Relaxed structures from a DFT study of SiICH2CHCH2 adsorbed on Co/Si-terminated CoSi2(110)

They can include metastable forms and reference structures, such as a clean host or a free molecule. Learned potentials proposed many of the starting structures, and made any amorphous part.

A slab (C3Co30H5ISi61), relaxed in rev-vdW-DF2 with the first 54 atoms held:
100
Lattice="11.3475 0 0 -3.7825 10.6985 0 0 0 25" pbc="T T F"
Co 0 0 6
Si 6.935 0.446 6
Si 9.456 1.337 6
Co 5.043 1.783 6
Si 0.63 2.229 6
Si 3.152 3.12 6
Co -1.261 3.566 6
Si 5.674 4.012 6
Si 8.195 4.904 6
Co 3.783 5.349 6
Si -0.63 5.795 6
Si 1.891 6.687 6
Co -2.522 7.132 6
Si 4.413 7.578 6
Si 6.935 8.47 6
Co 2.522 8.915 6
Si -1.891 9.361 6
Si 0.63 10.253 6
Si 1.261 0.446 7.891
Co 8.195 0.892 7.891
Si 3.783 1.337 7.891
Si 6.304 2.229 7.891
Co 1.891 2.675 7.891
Si 8.826 3.12 7.891
Si 0 4.012 7.891
Co 6.935 4.458 7.891
Si 2.522 4.904 7.891
Si 5.043 5.795 7.891
Co 0.63 6.241 7.891
Si 7.565 6.687 7.891
Si -1.261 7.578 7.891
Co 5.674 8.024 7.891
Si 1.261 8.47 7.891
Si 3.782 9.361 7.891
Co -0.63 9.807 7.891
Si 6.304 10.253 7.891
Co 0 0 9.783
Si 6.935 0.446 9.783
Si 9.456 1.337 9.783
Co 5.043 1.783 9.783
Si 0.63 2.229 9.783
Si 3.152 3.12 9.783
Co -1.261 3.566 9.783
Si 5.674 4.012 9.783
Si 8.195 4.904 9.783
Co 3.783 5.349 9.783
Si -0.63 5.795 9.783
Si 1.891 6.687 9.783
Co -2.522 7.132 9.783
Si 4.413 7.578 9.783
Si 6.935 8.47 9.783
Co 2.522 8.915 9.783
Si -1.891 9.361 9.783
Si 0.63 10.253 9.783
Si 8.798 3.105 11.644
Co 5.643 8.013 11.607
Co -0.604 9.815 11.584
Si 6.302 10.207 11.642
Si 1.269 0.422 11.701
Co 8.237 0.89 11.677
Si 3.792 1.345 11.721
Si 6.318 2.224 11.681
Si 0.006 4.028 11.684
Co 6.919 4.458 11.66
Si 2.507 4.892 11.711
Si 5.035 5.796 11.672
Co 0.613 6.26 11.657
Si 7.538 6.714 11.664
Si -1.282 7.608 11.686
Si 1.273 8.49 11.703
Si 3.758 9.363 11.697
Co 1.876 2.661 11.755
Si 6.99 0.441 13.539
Co 5.12 1.753 13.542
Si 0.474 2.114 13.497
Co 9.966 3.657 13.496
Si 8.161 5.039 13.535
Co 3.81 5.434 13.5
Si -0.744 5.836 13.506
Si 1.889 6.72 13.507
Co 7.562 10.425 13.498
Si 3.205 3.158 13.611
Si 5.629 4.01 13.555
Co 8.72 7.297 13.553
Si 4.389 7.642 13.573
Co 2.496 8.958 13.583
Si -1.708 9.411 13.551
Si 0.581 10.261 13.564
Si 9.473 1.135 13.651
Si 6.676 8.338 13.669
C 1.176 2.066 15.317
C 2.3 3.107 15.328
H 1.623 1.065 15.441
Si 9.755 2.691 15.471
H 1.878 4.121 15.457
H 3.029 2.943 16.139
C 0.048 2.261 16.354
H -0.093 1.372 16.989
H 0.269 3.107 17.028
I 7.963 2.964 17.166

A slab (C3Co30H5ISi61), relaxed in rev-vdW-DF2 with the first 54 atoms held:
100
Lattice="11.3475 0 0 -3.7825 10.6985 0 0 0 25" pbc="T T F"
Co 0 0 6
Si 6.935 0.446 6
Si 9.456 1.337 6
Co 5.043 1.783 6
Si 0.63 2.229 6
Si 3.152 3.12 6
Co -1.261 3.566 6
Si 5.674 4.012 6
Si 8.195 4.904 6
Co 3.783 5.349 6
Si -0.63 5.795 6
Si 1.891 6.687 6
Co -2.522 7.132 6
Si 4.413 7.578 6
Si 6.935 8.47 6
Co 2.522 8.915 6
Si -1.891 9.361 6
Si 0.63 10.253 6
Si 1.261 0.446 7.891
Co 8.195 0.892 7.891
Si 3.783 1.337 7.891
Si 6.304 2.229 7.891
Co 1.891 2.675 7.891
Si 8.826 3.12 7.891
Si 0 4.012 7.891
Co 6.935 4.458 7.891
Si 2.522 4.904 7.891
Si 5.043 5.795 7.891
Co 0.63 6.241 7.891
Si 7.565 6.687 7.891
Si -1.261 7.578 7.891
Co 5.674 8.024 7.891
Si 1.261 8.47 7.891
Si 3.782 9.361 7.891
Co -0.63 9.807 7.891
Si 6.304 10.253 7.891
Co 0 0 9.783
Si 6.935 0.446 9.783
Si 9.456 1.337 9.783
Co 5.043 1.783 9.783
Si 0.63 2.229 9.783
Si 3.152 3.12 9.783
Co -1.261 3.566 9.783
Si 5.674 4.012 9.783
Si 8.195 4.904 9.783
Co 3.783 5.349 9.783
Si -0.63 5.795 9.783
Si 1.891 6.687 9.783
Co -2.522 7.132 9.783
Si 4.413 7.578 9.783
Si 6.935 8.47 9.783
Co 2.522 8.915 9.783
Si -1.891 9.361 9.783
Si 0.63 10.253 9.783
Si 1.281 0.45 11.645
Co 8.21 0.87 11.594
Si 0.06 4.098 11.571
Si -1.253 7.617 11.624
Co -0.639 9.82 11.593
Si 3.774 1.35 11.689
Si 6.33 2.193 11.709
Co 1.843 2.693 11.727
Si 8.907 3.06 11.704
Si 2.535 4.912 11.663
Si 5.083 5.773 11.702
Co 0.624 6.278 11.679
Si 7.553 6.669 11.683
Co 5.681 8.024 11.657
Si 1.265 8.511 11.695
Si 3.771 9.361 11.703
Si 6.333 10.239 11.687
Co 6.974 4.409 11.753
Co -0.649 3.025 13.42
Si 8.471 4.794 13.441
Co 0.079 0.127 13.534
Si 9.408 1.187 13.532
Co 5.115 1.556 13.521
Co 3.735 5.369 13.491
Si 1.933 6.788 13.51
Co -2.441 7.104 13.456
Si 4.358 7.613 13.525
Si 7.045 8.518 13.511
Si 7.14 0.487 13.645
Si 3.325 3.069 13.602
Si 5.638 3.947 13.643
Si -0.529 5.773 13.625
Co 2.467 9.054 13.586
Si -1.892 9.367 13.581
Si 0.423 10.128 13.602
Si 1.255 2.023 13.973
H 8.037 2.928 14.925
C 7.977 4.013 15.13
C 6.5 4.341 15.34
Si -0.596 4.14 15.351
H 6.335 5.413 15.552
H 6.035 3.753 16.151
C 9.03 4.329 16.199
H 8.944 5.36 16.581
H 8.965 3.646 17.064
I 1.14 4.213 17.138

A slab (C3Co30H5ISi61), relaxed in rev-vdW-DF2 with the first 54 atoms held:
100
Lattice="11.3475 0 0 -3.7825 10.6985 0 0 0 25" pbc="T T F"
Co 0 0 6
Si 6.935 0.446 6
Si 9.456 1.337 6
Co 5.043 1.783 6
Si 0.63 2.229 6
Si 3.152 3.12 6
Co -1.261 3.566 6
Si 5.674 4.012 6
Si 8.195 4.904 6
Co 3.783 5.349 6
Si -0.63 5.795 6
Si 1.891 6.687 6
Co -2.522 7.132 6
Si 4.413 7.578 6
Si 6.935 8.47 6
Co 2.522 8.915 6
Si -1.891 9.361 6
Si 0.63 10.253 6
Si 1.261 0.446 7.891
Co 8.195 0.892 7.891
Si 3.783 1.337 7.891
Si 6.304 2.229 7.891
Co 1.891 2.675 7.891
Si 8.826 3.12 7.891
Si 0 4.012 7.891
Co 6.935 4.458 7.891
Si 2.522 4.904 7.891
Si 5.043 5.795 7.891
Co 0.63 6.241 7.891
Si 7.565 6.687 7.891
Si -1.261 7.578 7.891
Co 5.674 8.024 7.891
Si 1.261 8.47 7.891
Si 3.782 9.361 7.891
Co -0.63 9.807 7.891
Si 6.304 10.253 7.891
Co 0 0 9.783
Si 6.935 0.446 9.783
Si 9.456 1.337 9.783
Co 5.043 1.783 9.783
Si 0.63 2.229 9.783
Si 3.152 3.12 9.783
Co -1.261 3.566 9.783
Si 5.674 4.012 9.783
Si 8.195 4.904 9.783
Co 3.783 5.349 9.783
Si -0.63 5.795 9.783
Si 1.891 6.687 9.783
Co -2.522 7.132 9.783
Si 4.413 7.578 9.783
Si 6.935 8.47 9.783
Co 2.522 8.915 9.783
Si -1.891 9.361 9.783
Si 0.63 10.253 9.783
Si 1.277 0.483 11.645
Co 8.181 0.884 11.587
Co 1.923 2.686 11.605
Si 2.501 4.913 11.641
Co -0.67 9.805 11.613
Si 3.797 1.314 11.693
Si 6.292 2.191 11.691
Si 8.848 3.097 11.667
Si 0.024 4.004 11.672
Co 6.948 4.433 11.662
Si 5.059 5.812 11.701
Co 0.621 6.249 11.686
Si 7.554 6.652 11.681
Si -1.278 7.586 11.679
Si 1.221 8.486 11.678
Si 3.775 9.36 11.737
Si 6.312 10.287 11.706
Co 5.703 8.05 11.793
Co 0.027 0.358 13.489
Si 9.293 1.343 13.547
Co -1.165 3.45 13.544
Si 5.624 3.91 13.472
Co 3.723 5.259 13.467
Si -0.755 5.756 13.489
Si 1.938 6.761 13.539
Co 2.385 9.037 13.542
Si 7.055 0.479 13.581
Co 5.067 1.63 13.573
Si 3.216 3.034 13.574
Si 8.205 4.749 13.591
Co 8.731 7.2 13.552
Si 4.32 7.523 13.605
Si -1.969 9.464 13.575
Si 0.383 10.185 13.626
Si 0.9 2.443 13.688
Si 6.994 8.739 13.66
H 5.414 9.887 15.233
Si 7.619 6.292 15.282
C 5.999 8.958 15.298
C 5.078 7.743 15.39
H 5.292 5.59 15.855
C 5.845 6.539 15.966
H 4.204 7.948 16.038
H 6.68 9.053 16.163
H 5.985 6.702 17.049
I 9.058 5.899 17.278

A slab (C3Co30H5ISi61), relaxed in rev-vdW-DF2 with the first 54 atoms held:
100
Lattice="11.3475 0 0 -3.7825 10.6985 0 0 0 25" pbc="T T F"
Co 0 0 6
Si 6.935 0.446 6
Si 9.456 1.337 6
Co 5.043 1.783 6
Si 0.63 2.229 6
Si 3.152 3.12 6
Co -1.261 3.566 6
Si 5.674 4.012 6
Si 8.195 4.904 6
Co 3.783 5.349 6
Si -0.63 5.795 6
Si 1.891 6.687 6
Co -2.522 7.132 6
Si 4.413 7.578 6
Si 6.935 8.47 6
Co 2.522 8.915 6
Si -1.891 9.361 6
Si 0.63 10.253 6
Si 1.261 0.446 7.891
Co 8.195 0.892 7.891
Si 3.783 1.337 7.891
Si 6.304 2.229 7.891
Co 1.891 2.675 7.891
Si 8.826 3.12 7.891
Si 0 4.012 7.891
Co 6.935 4.458 7.891
Si 2.522 4.904 7.891
Si 5.043 5.795 7.891
Co 0.63 6.241 7.891
Si 7.565 6.687 7.891
Si -1.261 7.578 7.891
Co 5.674 8.024 7.891
Si 1.261 8.47 7.891
Si 3.782 9.361 7.891
Co -0.63 9.807 7.891
Si 6.304 10.253 7.891
Co 0 0 9.783
Si 6.935 0.446 9.783
Si 9.456 1.337 9.783
Co 5.043 1.783 9.783
Si 0.63 2.229 9.783
Si 3.152 3.12 9.783
Co -1.261 3.566 9.783
Si 5.674 4.012 9.783
Si 8.195 4.904 9.783
Co 3.783 5.349 9.783
Si -0.63 5.795 9.783
Si 1.891 6.687 9.783
Co -2.522 7.132 9.783
Si 4.413 7.578 9.783
Si 6.935 8.47 9.783
Co 2.522 8.915 9.783
Si -1.891 9.361 9.783
Si 0.63 10.253 9.783
Co 8.158 0.885 11.603
Co 1.891 2.674 11.584
Co 6.976 4.456 11.616
Si 5.1 5.791 11.637
Si 7.532 6.679 11.612
Co 5.668 8.03 11.643
Si 3.8 9.365 11.641
Si 1.24 0.478 11.702
Si 3.782 1.357 11.706
Si 6.31 2.25 11.673
Si 8.831 3.091 11.676
Si 0.01 3.999 11.719
Si 2.546 4.889 11.714
Si -1.258 7.589 11.714
Si 1.249 8.466 11.716
Co -0.632 9.831 11.681
Si 6.264 10.272 11.671
Co 0.63 6.23 11.766
Co 8.641 7.129 13.445
Si -2.138 9.39 13.45
Co 11.171 0.218 13.538
Co 5.05 1.989 13.54
Co 10.115 3.336 13.533
Co 4.052 5.114 13.493
Si 2.121 6.63 13.525
Co 2.655 8.918 13.473
Si 0.781 10.317 13.52
Si 6.88 0.529 13.606
Si 0.797 2.307 13.623
Si 3.036 3.049 13.566
Si 8.301 4.809 13.599
Si -0.767 5.771 13.589
Si 4.481 7.424 13.588
Si 6.837 8.622 13.597
Si 9.146 1.26 13.664
Si 6.05 4.057 13.727
Si -0.572 9.298 15.206
C 1.462 6.152 15.266
H 1.786 5.11 15.427
C -0.063 6.253 15.357
H -0.441 5.431 15.996
H 1.968 6.769 16.029
C -0.531 7.559 16.025
H -1.592 7.467 16.33
H 0.041 7.688 16.963
I 2.782 0.154 17.102

A slab (C3Co30H5ISi61), relaxed in rev-vdW-DF2 with the first 54 atoms held:
100
Lattice="11.3475 0 0 -3.7825 10.6985 0 0 0 25" pbc="T T F"
Co 0 0 6
Si 6.935 0.446 6
Si 9.456 1.337 6
Co 5.043 1.783 6
Si 0.63 2.229 6
Si 3.152 3.12 6
Co -1.261 3.566 6
Si 5.674 4.012 6
Si 8.195 4.904 6
Co 3.783 5.349 6
Si -0.63 5.795 6
Si 1.891 6.687 6
Co -2.522 7.132 6
Si 4.413 7.578 6
Si 6.935 8.47 6
Co 2.522 8.915 6
Si -1.891 9.361 6
Si 0.63 10.253 6
Si 1.261 0.446 7.891
Co 8.195 0.892 7.891
Si 3.783 1.337 7.891
Si 6.304 2.229 7.891
Co 1.891 2.675 7.891
Si 8.826 3.12 7.891
Si 0 4.012 7.891
Co 6.935 4.458 7.891
Si 2.522 4.904 7.891
Si 5.043 5.795 7.891
Co 0.63 6.241 7.891
Si 7.565 6.687 7.891
Si -1.261 7.578 7.891
Co 5.674 8.024 7.891
Si 1.261 8.47 7.891
Si 3.782 9.361 7.891
Co -0.63 9.807 7.891
Si 6.304 10.253 7.891
Co 0 0 9.783
Si 6.935 0.446 9.783
Si 9.456 1.337 9.783
Co 5.043 1.783 9.783
Si 0.63 2.229 9.783
Si 3.152 3.12 9.783
Co -1.261 3.566 9.783
Si 5.674 4.012 9.783
Si 8.195 4.904 9.783
Co 3.783 5.349 9.783
Si -0.63 5.795 9.783
Si 1.891 6.687 9.783
Co -2.522 7.132 9.783
Si 4.413 7.578 9.783
Si 6.935 8.47 9.783
Co 2.522 8.915 9.783
Si -1.891 9.361 9.783
Si 0.63 10.253 9.783
Co 8.161 0.88 11.602
Co 1.914 2.702 11.592
Co 6.974 4.437 11.614
Si 5.093 5.796 11.629
Si 7.542 6.664 11.636
Co -0.661 9.829 11.627
Si 1.236 0.491 11.694
Si 3.827 1.325 11.726
Si 6.267 2.207 11.741
Si 8.828 3.084 11.683
Si 0.006 3.988 11.712
Si 2.55 4.94 11.702
Si -1.272 7.582 11.716
Co 5.677 8.045 11.686
Si 1.224 8.466 11.684
Si 3.755 9.363 11.674
Si 6.286 10.298 11.682
Co 0.612 6.226 11.804
Si 3.137 3.081 13.436
Co 10.11 3.316 13.539
Si 5.821 4.004 13.539
Co 3.94 5.305 13.542
Co 8.674 7.158 13.469
Si 4.332 7.546 13.494
Si 6.941 8.655 13.542
Co 2.497 8.929 13.499
Si -1.985 9.437 13.52
Co 11.257 0.22 13.569
Si 6.916 0.436 13.568
Si 0.831 2.33 13.609
Si 8.234 4.804 13.604
Si -0.791 5.674 13.579
Si 0.567 10.211 13.56
Si 9.186 1.215 13.659
Co 5.031 1.799 13.692
Si 1.988 6.62 13.686
C -0.281 6.29 15.338
Si 3.304 4.468 15.421
H -0.671 7.322 15.399
C 1.241 6.289 15.514
H 1.569 7.198 16.046
H -0.804 5.698 16.107
H 1.011 4.235 16.275
C 1.743 5.06 16.307
I 4.542 2.339 16.359
H 1.921 5.304 17.366
